Relaxed point defects in Li6CdGe3Te2Se4S4 (P1)

Each is one defect in a periodic cell, named by the atoms that it adds and removes. Nearby atoms may have rearranged, and its site needn't be the most stable one. Unless it was free, the lattice is the bulk crystal's, which may come from another functional.

Ge in place of one Te atom (Cd3Ge10Li18S12Se12Te5, charge -1, atomic moments summing to 0.5 μB), loosely relaxed in r2SCAN:
60
Lattice="-8.179 5.72 0.069 1.9452 2.8366 10.1874 8.1627 11.4169 -0.0977" pbc="T T T"
S -1.835 6.974 0.043
Se -4.122 9.815 1.945
Se 4.027 9.775 1.864
Li -2.211 13.894 1.901
Li -2.16 2.515 1.954
Se -4.132 4.104 1.966
Li -2.151 8.259 2.013
Ge 2.066 14.191 2.031
Te -0.094 15.704 2.034
Te -0.071 4.314 2.071
Ge 1.887 8.675 2.126
Ge -6.103 8.539 2.168
Ge -0.15 10.102 2.155
Cd 4.154 11.331 4.025
Se 1.97 12.907 4.011
Se -6.163 7.257 4.146
Se 2.006 7.263 4.075
Cd -4.031 11.422 4.134
Cd -4.001 5.651 4.172
Se -1.956 13.049 4.232
Se 6.195 13.022 4.155
Se -1.946 7.314 4.269
Li 8.111 11.481 4.343
Li -0.013 5.787 4.471
Li -0.121 11.453 4.494
S -0.21 4.201 6.232
Se 4.115 9.901 6.239
Ge 6.153 14.321 6.171
Ge -2.021 14.366 6.232
S -0.206 15.636 6.187
Se 4.098 15.572 6.234
Li 1.845 2.926 6.289
Ge -2.003 8.636 6.269
Li 1.849 8.6 6.272
Se -4.044 9.906 6.304
S -0.196 9.908 6.266
Li 1.805 14.295 6.284
Li 4.053 6.173 7.898
S 6.134 12.939 7.882
S -2.039 12.978 7.944
Li 4.039 17.544 7.919
S -2.048 7.245 7.98
Li 4.026 11.838 7.951
Li -0.107 5.686 8.197
Li -0.078 11.427 8.205
S 1.907 12.917 8.241
Li -0.101 17.067 8.191
S 1.913 18.646 8.223
S 1.916 7.229 8.282
Ge 10.047 14.21 9.923
Li -1.794 8.362 10.027
Ge 1.92 8.565 10.021
Li 6.312 14.049 9.954
Li -1.833 14.099 9.997
Te 4.053 15.685 10.009
Te -4.082 10.008 10.118
Te 4.088 10.02 10.118
Ge 1.83 14.066 10.147
S 0.09 15.471 10.132
S 8.253 15.467 10.083

Ge in place of one Li atom (Cd3Ge10Li17S12Se12Te6, charge +3), loosely relaxed in r2SCAN:
60
Lattice="-8.179 5.72 0.069 1.9452 2.8366 10.1874 8.1627 11.4169 -0.0977" pbc="T T T"
Te -6.01 7.231 0.05
S -1.902 6.988 0.062
Li -2.226 2.531 1.914
Se 4.032 9.839 1.858
Li -2.258 13.892 1.913
Te -0.13 15.702 1.949
Se -4.188 4.132 1.95
Li -2.168 8.277 2.001
Te -0.156 4.357 2.103
Ge 2.039 8.589 2.076
Se -4.174 9.848 2.073
Te -0.108 10.069 2.087
Ge 2.048 14.187 2.064
Ge 2.013 2.937 2.168
Cd 4.047 5.86 4.04
Se 1.939 7.411 4.116
Cd 4.133 11.329 4.077
Se 2.009 12.974 4.059
Se 6.265 12.989 4.097
Cd -3.916 5.446 4.215
Se -1.993 13.028 4.225
Se -6.189 7.228 4.342
Se -2.023 7.258 4.267
Li 0.037 5.854 4.409
Li 8.043 11.345 4.374
Li -0.071 11.514 4.458
Ge 6.222 14.115 6.146
Ge 1.945 2.935 6.24
S 0.046 4.148 6.212
Ge -2.052 14.316 6.242
S -0.195 15.523 6.162
Ge -1.963 8.484 6.27
Li 1.812 8.764 6.334
S -0.372 9.945 6.252
Se 4.136 9.923 6.279
Li 1.816 14.244 6.301
Se 4.276 15.455 6.3
Se -4.229 9.956 6.357
Li 4.104 11.88 7.942
S -2.103 12.906 7.937
S 6.301 12.857 7.898
Li 4.082 17.444 7.887
S -2.074 7.185 8.004
Li 3.937 6.291 8.063
Li -0.135 16.881 8.113
S 1.975 18.74 8.052
Li -0.137 11.426 8.248
Li -0.015 5.776 8.267
S 1.856 7.326 8.282
S 1.932 12.877 8.269
Li 6.324 14.052 9.928
Ge 1.917 2.928 10.042
Li -1.794 8.359 10.021
Ge 1.863 8.634 10.029
Li -1.849 14.02 9.991
Ge 1.838 14.199 9.999
S 8.251 15.508 10.005
Te 4.043 15.695 10.016
Te 4.093 10.009 10.082
S 0.054 15.468 10.129

Ge in place of one Li atom (Cd3Ge10Li17S12Se12Te6, charge +1), loosely relaxed in r2SCAN:
60
Lattice="-8.179 5.72 0.069 1.9452 2.8366 10.1874 8.1627 11.4169 -0.0977" pbc="T T T"
S -1.802 6.677 0.229
Se 4.023 9.814 1.835
Li -2.163 2.502 1.95
Li -2.188 13.949 1.876
Se -4.148 4.061 1.985
Li -2.168 8.203 2.011
Se -4.113 9.801 1.964
Te -0.112 15.742 2.038
Ge 2.068 8.518 2.082
Te -0.106 10.001 2.05
Ge 2.021 14.226 2.072
Te 0.002 4.201 2.159
Ge -6.04 8.443 2.231
Cd 4.153 11.436 3.982
Se 1.968 12.953 4.038
Se 1.992 7.293 4.088
Cd -4.039 11.397 4.145
Se 6.223 13.042 4.149
Cd -3.926 5.643 4.201
Se -6.079 7.205 4.217
Se -1.983 13.055 4.17
Se -1.882 7.406 4.335
Li 8.151 11.531 4.322
Li -0.03 5.771 4.492
Li -0.07 11.534 4.462
Ge 6.119 8.763 6.006
Se 4.065 9.957 6.148
S -0.222 15.686 6.14
S -0.209 4.188 6.241
Ge 6.157 14.315 6.175
Li 1.788 14.357 6.184
Li 1.823 2.905 6.315
Ge -2.054 8.666 6.348
Li 1.856 8.66 6.349
Se -4.063 9.931 6.349
Se 4.107 15.569 6.253
S -0.206 10.076 6.416
S -2.118 13.122 7.84
Li 4.008 11.837 7.855
S 6.094 12.925 7.881
Li 4.052 6.129 7.954
Li -4.124 6.163 7.975
S -2.021 7.255 8.009
Li 8.048 11.415 8.066
Li -0.082 5.654 8.2
S 1.776 12.863 8.186
S 1.912 18.632 8.236
S 1.944 7.182 8.268
Ge -0.378 11.476 8.467
Li 6.346 14.054 9.904
Ge 1.886 2.808 10.008
Te 4.064 9.985 10.041
Li -1.893 14.066 10.025
Ge 1.826 14.218 10.008
Te 4.044 15.687 10.008
Li -1.865 8.275 10.093
Ge 1.973 8.364 10.104
Te -4.062 9.985 10.147
S 0.037 15.46 10.116
S 8.256 15.478 10.08

Ge in place of one Li atom (Cd3Ge10Li17S12Se12Te6, charge +2, atomic moments summing to 0.6 μB), loosely relaxed in r2SCAN:
60
Lattice="-8.179 5.72 0.069 1.9452 2.8366 10.1874 8.1627 11.4169 -0.0977" pbc="T T T"
S -1.932 7.027 0.012
Li -2.199 2.569 1.948
Se 4.037 9.834 1.864
Li -2.23 13.909 1.929
Se -4.187 4.14 1.97
Li -2.2 8.268 1.993
Se -4.164 9.852 1.967
Te -0.117 4.365 2.053
Ge -6.141 8.571 2.093
Ge 2.045 8.578 2.08
Te -0.113 10.052 2.086
Ge 2.048 14.2 2.098
Te -0.113 15.717 2.072
Cd 4.033 5.768 3.984
Se 1.955 7.386 4.112
Cd 4.173 11.343 4.076
Se 2.021 12.953 4.081
Se 6.294 12.992 4.121
Cd -3.989 5.525 4.225
Se -2.029 13.008 4.232
Se -6.175 7.259 4.269
Se -2.002 7.251 4.262
Li 0.044 5.809 4.408
Li -0.086 11.521 4.448
Li -0.057 17.109 4.5
S -0.373 9.952 6.235
Ge 6.251 14.161 6.158
Ge -2.064 14.31 6.24
S -0.209 15.522 6.19
S 0.057 4.134 6.255
Ge -1.998 8.509 6.256
Li 1.79 8.767 6.319
Se -4.221 9.933 6.323
Se 4.128 9.926 6.274
Li 1.833 14.267 6.296
Se 4.278 15.479 6.293
Ge -6.231 8.514 6.36
Li 4.1 11.888 7.94
S -2.116 12.92 7.946
S 6.283 12.869 7.9
Li 4.078 17.454 7.916
Li 3.914 6.298 7.991
S -2.059 7.184 7.983
Li -0.124 16.915 8.132
Li -0.152 11.437 8.223
S 1.951 18.691 8.215
Li -0.008 5.748 8.298
S 1.838 7.347 8.267
S 1.927 12.896 8.267
Li 6.342 14.056 9.934
Li -1.821 8.367 10.01
Ge 1.825 8.646 10.028
Te -4.079 10.038 10.048
Li -1.854 14.051 9.986
Ge 1.845 14.208 10.008
Te 4.051 15.693 10.05
Ge 1.923 2.897 10.122
Te 4.072 10.02 10.073
S 0.063 15.481 10.142
S 8.255 15.498 10.082

Ge in place of one Cd atom (Cd2Ge10Li18S12Se12Te6, charge +2), loosely relaxed in r2SCAN:
60
Lattice="-8.179 5.72 0.069 1.9452 2.8366 10.1874 8.1627 11.4169 -0.0977" pbc="T T T"
S -1.887 6.971 0.016
S 6.296 12.621 -0.042
Se -4.12 4.091 1.948
Li -2.154 8.303 1.95
Se 4.119 9.743 1.905
Li -2.101 13.863 1.875
Li -2.196 2.472 2.007
Ge 2.175 8.451 2.032
Te -0.145 4.321 2.143
Te 0.023 9.944 2.054
Ge 2.082 14.205 2.061
Te -0.069 15.7 2.087
Ge 1.993 2.831 2.233
Se -4.164 10.005 2.193
Se 1.973 12.93 4.036
Se 2.136 7.066 4.101
Cd 4.152 11.365 4.094
Cd -4.014 5.594 4.177
Se -6.159 7.253 4.238
Se -1.966 7.315 4.194
Ge -4.087 11.399 4.19
Se -2.181 12.808 4.19
Se 6.203 13.007 4.191
Li -0.046 11.448 4.362
Li 8.095 11.457 4.396
Li -0.098 5.724 4.533
Ge -1.956 8.648 6.143
S -0.167 9.91 6.141
Se -4.111 10.041 6.115
S -0.301 15.437 6.104
Se 4.049 9.803 6.243
Ge 6.117 14.304 6.201
Li 1.699 2.948 6.329
S -0.289 4.235 6.309
Ge 6.051 8.543 6.252
Li 1.822 14.248 6.266
Se 4.064 15.558 6.255
Li 1.813 8.547 6.385
S -2.179 7.413 7.918
Li 4.072 11.814 7.894
S 6.154 12.879 7.878
Li 4.008 17.544 7.873
Li 3.936 6.154 8.008
S -2.095 12.832 7.97
Li -0.075 17.05 8.123
Li -0.071 11.345 8.165
S 1.946 12.844 8.228
Li -0.242 5.69 8.269
S 1.809 7.173 8.342
S 1.952 18.71 8.258
Li 6.377 13.981 9.927
Li -1.831 8.379 10.039
Te 4.097 9.907 10.028
Li -1.761 14.041 9.964
Ge 1.969 14.166 9.96
Ge 10.034 14.224 9.986
Te 4.139 15.682 10.015
Ge 1.824 8.515 10.064
S 0.163 15.402 10.136
Te -4.066 10.059 10.231

Ge in place of one Cd atom (Cd2Ge10Li18S12Se12Te6, charge +1, atomic moments summing to 0.7 μB), loosely relaxed in r2SCAN:
60
Lattice="-8.179 5.72 0.069 1.9452 2.8366 10.1874 8.1627 11.4169 -0.0977" pbc="T T T"
S -1.836 12.595 0.009
Se -4.13 4.082 1.947
Li -2.183 8.238 1.936
Se 4.062 9.754 1.922
Li -2.203 2.454 1.974
Se -4.221 9.783 1.994
Li -2.136 13.884 1.962
Te -0.129 4.27 2.107
Ge 2.11 8.455 2.103
Te -0.045 9.965 2.093
Ge 2.062 14.21 2.074
Te -0.091 15.705 2.058
Ge -6.189 8.455 2.18
Se 2.115 7.117 4.135
Ge -3.975 11.402 4.111
Cd 4.146 11.358 4.118
Se 1.981 12.949 4.058
Cd -4.002 5.614 4.163
Se -6.169 7.216 4.17
Se -1.947 7.311 4.211
Se 6.201 13.002 4.177
Se -2.052 12.982 4.315
Li -0.05 11.482 4.417
Li 8.102 11.457 4.39
Li -0.061 5.722 4.495
Ge -1.976 8.65 6.175
S -0.175 9.912 6.178
Se -4.069 10.031 6.159
Ge 6.14 14.305 6.187
S -0.227 15.573 6.21
Se 4.096 15.566 6.24
Li 1.782 2.926 6.269
S -0.241 4.2 6.269
Se 4.089 9.854 6.288
Ge -2.044 14.345 6.349
Li 1.833 14.297 6.288
Li 1.837 8.581 6.37
S -2.128 7.334 7.913
Li 4.045 11.84 7.932
S 6.132 12.903 7.883
Li 4.01 17.541 7.874
Li 4.003 6.176 7.961
S -2.054 12.913 8.01
Li -0.188 5.667 8.226
Li -0.095 11.363 8.188
Li -0.1 17.08 8.172
S 1.898 18.635 8.206
S 1.856 7.17 8.31
S 1.916 12.882 8.253
Li 6.321 13.981 9.947
Ge 10.003 14.181 9.915
Li -1.854 8.343 10.017
Li -1.809 14.037 10.042
Ge 1.905 14.183 10.004
Te 4.091 15.682 10.032
Ge 1.831 8.487 10.053
Te 4.075 9.935 10.063
Te -4.131 9.966 10.114
S 8.211 15.425 10.102
S 0.052 9.761 10.189

One interstitial Li atom (Cd6Ge18Li37S24Se24Te12, charge +1), relaxed in r2SCAN:
121
Lattice="6.2338 -8.5566 -10.2564 -6.2175 -8.5803 10.2851 -16.3471 0.0154 0.1571" pbc="T T T"
Se 2.093 -10.151 -8.29
Se -6.067 -10.145 -8.206
Te -2.042 -9.942 -8.096
Te -10.211 -9.949 -8.019
Cd 2.242 -8.606 -6.073
Se 0.057 -7.034 -6.128
Cd -5.989 -8.616 -5.994
Se -8.126 -7.003 -6.021
Se -3.914 -6.966 -5.953
Se -12.066 -6.923 -5.845
Li -1.988 -8.495 -5.713
Li -10.176 -8.477 -5.63
S -2.137 -10.064 -3.951
Ge -4.052 -5.623 -4.01
Li 0.031 -5.626 -4.018
Li -0.102 -11.361 -3.868
Ge -3.945 -11.343 -3.903
Se 2.171 -10.1 -3.914
S -10.318 -10.04 -3.863
S -2.172 -4.379 -3.945
S -10.312 -4.335 -3.864
Se -6.044 -4.349 -3.868
Se 2.206 -4.348 -3.917
Ge -12.116 -11.324 -3.826
Li -8.279 -11.325 -3.774
Se -5.985 -10.071 -3.809
Li -8.31 -5.657 -3.799
Ge -12.11 -5.617 -3.84
Li -6.061 -13.804 -2.177
S -3.972 -12.725 -2.193
S -3.961 -6.965 -2.213
Li -6.08 -2.364 -2.189
Li -14.23 -13.798 -2.087
S -12.147 -12.714 -2.121
Li -14.235 -8.107 -2.13
Li -6.054 -8.122 -2.13
S -12.164 -7.005 -2.13
Li -14.23 -2.355 -2.119
Li -2.042 -14.288 -1.968
Li -1.996 -5.714 -2.041
Li -2.048 -2.71 -2.013
Li -10.215 -14.272 -1.89
S -0.023 -12.76 -1.888
Li -2.046 -8.73 -1.948
Li -10.223 -8.568 -1.901
S -0.029 -6.995 -1.873
Li -10.223 -2.855 -1.906
S -8.196 -12.747 -1.811
S -8.184 -7.049 -1.817
Li -3.784 -0.185 -0.156
Li -11.944 -11.612 -0.074
Li -3.771 -11.649 -0.132
Ge -0.057 -11.464 -0.132
Ge -8.241 -11.436 -0.066
Li -11.931 -5.935 -0.071
Ge -8.249 -5.736 -0.069
Li -11.945 -0.184 -0.084
S -1.852 -15.909 0.029
Te -6.023 -15.664 -0.038
S -1.865 -10.219 0.045
Te -6.022 -9.972 -0.005
Te -14.216 -9.943 0.045
Li -3.918 -5.928 -0.024
Ge 0.035 -5.739 -0.039
S -1.847 -4.537 0.003
Te -6.066 -4.218 -0.04
S -10.026 -15.896 0.102
Te -14.192 -15.66 0.056
S -10.037 -10.184 0.103
S -10.048 -4.489 0.089
Te -14.165 -4.219 0.058
Li -10.334 -14.599 2.047
Li -2.154 -14.625 1.992
Se -4.117 -13.031 2.002
Li -2.181 -8.928 1.997
Se -4.136 -7.335 2.034
Li -10.341 -3.197 2.048
Li -2.197 -3.196 1.967
Se -12.303 -13.015 2.062
Li -10.333 -8.911 2.073
Se -12.298 -7.309 2.076
Ge -6.09 -14.318 2.192
Te -8.248 -12.814 2.192
Ge -6.118 -8.615 2.22
Te -8.267 -7.1 2.192
Ge -6.114 -2.88 2.201
Ge -14.271 -14.313 2.286
Te -16.425 -12.811 2.28
Ge -14.253 -8.615 2.29
Te -16.426 -7.125 2.318
Ge -14.271 -2.867 2.295
Cd -12.177 -11.432 4.241
Cd -3.982 -11.449 4.19
Se -6.158 -9.873 4.205
Cd -4.004 -5.739 4.226
Se -6.175 -4.16 4.169
Se -14.342 -9.866 4.271
Cd -12.172 -5.738 4.28
Se -14.336 -4.143 4.263
Se -10.123 -4.082 4.343
Se -18.273 -9.784 4.444
Se -10.101 -9.814 4.366
Se -18.297 -4.072 4.416
Li -8.189 -11.342 4.568
Li -8.225 -5.625 4.571
Li -16.39 -11.342 4.663
Li -16.395 -5.596 4.677
S -8.369 -7.206 6.326
Ge -10.176 -8.477 6.358
Li -6.329 -8.487 6.401
S -16.542 -7.194 6.409
Se -12.228 -7.238 6.434
Se -4.048 -7.246 6.374
Ge -18.341 -8.476 6.452
Li -14.512 -8.485 6.483
S -10.219 -9.86 8.075
S -18.363 -9.868 8.157
S -14.43 -9.902 8.443
S -6.231 -9.9 8.371
Ge -6.28 -8.589 10.125
Ge -14.462 -8.588 10.19

Cd in place of one Li atom (Cd7Ge18Li35S24Se24Te12, charge +1), relaxed in r2SCAN:
120
Lattice="6.2338 -8.5566 -10.2564 -6.2175 -8.5803 10.2851 -16.3471 0.0154 0.1571" pbc="T T T"
Se 2.084 -10.16 -8.264
Se -6.074 -10.154 -8.197
Te -2.044 -9.946 -8.08
Te -10.207 -9.956 -7.997
Se 0.054 -7.018 -6.103
Cd -5.96 -8.602 -5.984
Cd 2.231 -8.599 -6.049
Se -8.114 -6.999 -6.009
Se -3.895 -6.941 -5.917
Se -12.066 -6.925 -5.84
Li -1.991 -8.488 -5.696
Li -10.17 -8.465 -5.608
S -2.119 -4.38 -4.023
Ge -3.947 -11.336 -3.894
Li -0.111 -11.347 -3.855
S -2.146 -10.054 -3.932
Se 2.174 -10.1 -3.895
S -10.317 -10.045 -3.858
Li -0.043 -5.667 -3.906
Ge -3.994 -5.649 -3.919
Se 2.181 -4.377 -3.923
S -10.319 -4.332 -3.864
Ge -12.117 -11.327 -3.811
Li -8.284 -11.335 -3.782
Se -5.997 -10.084 -3.817
Ge -12.116 -5.619 -3.832
Li -8.296 -5.636 -3.786
Se -6.004 -4.357 -3.834
Li -6.062 -13.8 -2.163
S -3.976 -12.725 -2.186
Li -6.063 -8.106 -2.16
S -3.973 -6.998 -2.187
Li -14.235 -13.791 -2.092
S -12.148 -12.718 -2.106
Li -14.24 -8.096 -2.099
S -12.158 -7.005 -2.123
Li -14.201 -2.403 -2.127
Li -6.114 -2.415 -2.148
Li -2.044 -14.271 -1.958
Li -2.051 -8.593 -1.969
Cd -2.047 -2.857 -1.984
Li -10.218 -14.278 -1.884
S -0.024 -12.76 -1.884
Li -10.227 -8.572 -1.894
S -0.039 -7.039 -1.909
Li -10.229 -2.86 -1.901
S -8.2 -12.749 -1.817
S -8.199 -7.044 -1.815
Ge -0.03 -5.75 -0.15
Li -11.939 -11.618 -0.059
Li -3.765 -11.631 -0.135
Ge -8.234 -11.436 -0.071
Ge -0.061 -11.449 -0.135
Li -11.943 -5.92 -0.068
Li -3.825 -5.929 -0.114
Ge -8.255 -5.738 -0.064
Li -11.949 -0.202 -0.076
Li -3.819 -0.166 -0.083
S -1.866 -15.916 0.033
Te -6.044 -15.662 -0.022
S -1.861 -10.201 0.029
Te -6.022 -9.96 -0.023
S -1.88 -4.492 0.042
Te -14.207 -4.232 0.048
Te -6.044 -4.244 -0.017
S -10.039 -15.903 0.118
Te -14.191 -15.662 0.063
S -10.034 -10.19 0.112
Te -14.204 -9.952 0.051
S -10.048 -4.482 0.097
Li -2.158 -14.619 2.002
Se -4.12 -13.028 1.998
Li -2.175 -8.919 1.99
Se -4.131 -7.318 2.006
Li -2.197 -3.184 2.013
Li -10.339 -14.614 2.074
Se -12.305 -13.023 2.074
Li -10.332 -8.909 2.08
Se -12.3 -7.306 2.076
Li -10.343 -3.199 2.064
Ge -6.092 -14.315 2.211
Te -8.258 -12.826 2.177
Ge -6.106 -8.605 2.201
Te -8.262 -7.105 2.193
Ge -6.127 -2.888 2.216
Ge -14.279 -14.312 2.297
Te -16.427 -12.803 2.277
Ge -14.272 -8.595 2.273
Te -16.448 -7.091 2.273
Ge -14.271 -2.891 2.281
Cd -3.981 -11.462 4.199
Se -6.149 -9.871 4.182
Cd -4.009 -5.749 4.21
Se -6.175 -4.162 4.189
Cd -12.2 -11.456 4.269
Se -14.349 -9.853 4.262
Cd -12.174 -5.744 4.283
Se -14.345 -4.157 4.259
Se -18.283 -9.786 4.439
Se -10.108 -9.83 4.382
Se -18.299 -4.082 4.437
Se -10.119 -4.093 4.357
Li -8.177 -11.342 4.503
Li -8.22 -5.636 4.579
Li -16.393 -11.336 4.663
Li -16.401 -5.617 4.661
Ge -10.169 -8.479 6.346
S -8.36 -7.223 6.349
Ge -18.34 -8.479 6.445
Li -6.305 -8.481 6.356
S -16.54 -7.197 6.411
Se -4.043 -7.242 6.373
Li -14.52 -8.501 6.488
Se -12.218 -7.254 6.452
S -10.259 -9.847 8.13
S -18.367 -9.866 8.155
S -6.196 -9.879 8.365
S -14.434 -9.903 8.461
Ge -14.476 -8.597 10.215
Ge -6.285 -8.579 10.178

Li in place of one Cd atom (Cd5Ge18Li37S24Se24Te12, charge -1), loosely relaxed in r2SCAN:
120
Lattice="6.2338 -8.5566 -10.2564 -6.2175 -8.5803 10.2851 -16.3471 0.0154 0.1571" pbc="T T T"
Se 2.11 -10.17 -8.274
Se -6.065 -10.15 -8.183
Te -2.013 -9.949 -8.084
Te -10.197 -9.943 -7.999
Cd 2.223 -8.598 -6.064
Se 0.058 -7.003 -6.083
Cd -5.942 -8.561 -5.975
Se -8.124 -7.003 -6.016
Se -3.88 -6.93 -5.896
Se -12.064 -6.928 -5.833
Li -1.997 -8.475 -5.687
Li -10.162 -8.472 -5.616
Li -0.102 -11.357 -3.856
Ge -3.943 -11.334 -3.894
S -2.133 -10.06 -3.932
Se 2.181 -10.093 -3.899
S -10.312 -10.05 -3.852
Ge -3.987 -5.587 -3.891
Li -0.121 -5.634 -3.858
Se 2.178 -4.377 -3.908
S -10.299 -4.335 -3.876
Se -5.984 -4.34 -3.896
S -2.144 -4.345 -3.934
Ge -12.115 -11.333 -3.811
Li -8.272 -11.343 -3.775
Se -5.993 -10.081 -3.82
Ge -12.108 -5.606 -3.829
Li -8.223 -5.609 -3.792
Li -6.036 -2.384 -2.274
Li -6.054 -13.804 -2.158
S -3.969 -12.714 -2.177
Li -6.055 -8.085 -2.171
S -3.969 -7.013 -2.196
Li -14.23 -13.815 -2.064
S -12.145 -12.721 -2.102
Li -14.229 -8.097 -2.075
S -12.148 -6.994 -2.117
Li -14.235 -2.379 -2.094
Li -2.039 -14.291 -1.962
Li -2.049 -8.567 -1.975
Li -2.062 -2.863 -1.986
Li -10.21 -14.285 -1.875
S -0.017 -12.759 -1.878
Li -10.223 -8.574 -1.88
S -0.017 -7.047 -1.885
Li -10.205 -2.858 -1.91
S -8.193 -12.747 -1.795
S -8.205 -7.046 -1.816
Li -3.761 -11.62 -0.123
Ge -0.049 -11.444 -0.125
Li -11.939 -5.908 -0.055
Li -3.778 -5.92 -0.147
Ge -8.228 -5.734 -0.067
Ge -0.065 -5.743 -0.127
Te -6.03 -4.236 -0.066
Li -11.951 -0.194 -0.067
Li -3.766 -0.195 -0.141
S -1.84 -15.911 0.047
Te -6.015 -15.664 -0.007
Li -11.952 -11.659 -0.016
Ge -8.247 -11.445 -0.035
S -1.854 -10.192 0.029
Te -6.03 -9.956 -0.016
S -1.865 -4.494 0.026
S -10.02 -15.909 0.122
Te -14.197 -15.666 0.082
S -10.048 -10.196 0.125
Te -14.191 -9.941 0.072
S -10.028 -4.478 0.1
Te -14.2 -4.241 0.056
Li -2.142 -14.613 2.003
Se -4.122 -13.027 2.008
Li -2.15 -8.907 1.996
Se -4.133 -7.323 1.995
Li -2.156 -3.204 1.988
Li -10.359 -14.619 2.094
Se -12.284 -13.007 2.128
Li -10.358 -8.938 2.136
Se -12.31 -7.306 2.068
Li -10.332 -3.189 2.066
Ge -6.103 -14.308 2.222
Te -8.258 -12.816 2.215
Ge -6.111 -8.607 2.219
Te -8.272 -7.11 2.19
Ge -6.095 -2.912 2.18
Ge -14.223 -14.29 2.297
Te -16.415 -12.812 2.284
Ge -14.261 -8.634 2.34
Te -16.412 -7.107 2.271
Ge -14.265 -2.888 2.286
Cd -3.998 -11.455 4.215
Se -6.18 -9.881 4.194
Cd -4 -5.761 4.208
Se -6.169 -4.167 4.173
Li -12.165 -11.481 4.293
Se -14.239 -9.908 4.274
Cd -12.171 -5.774 4.29
Se -14.332 -4.157 4.263
Se -18.272 -9.798 4.446
Se -10.215 -9.836 4.411
Se -18.287 -4.09 4.439
Se -10.124 -4.091 4.359
Li -8.287 -11.31 4.618
Li -16.383 -5.634 4.645
Li -8.223 -5.639 4.575
Li -16.324 -11.306 4.654
Ge -10.161 -8.504 6.35
S -8.359 -7.2 6.34
Li -14.485 -8.511 6.436
Li -6.34 -8.502 6.409
Se -4.04 -7.256 6.374
S -16.53 -7.202 6.417
Ge -18.33 -8.486 6.451
Se -12.216 -7.224 6.472
S -10.183 -9.855 8.1
S -18.363 -9.875 8.163
S -14.404 -9.905 8.443
S -6.245 -9.919 8.379
Ge -6.272 -8.603 10.126
Ge -14.453 -8.6 10.194
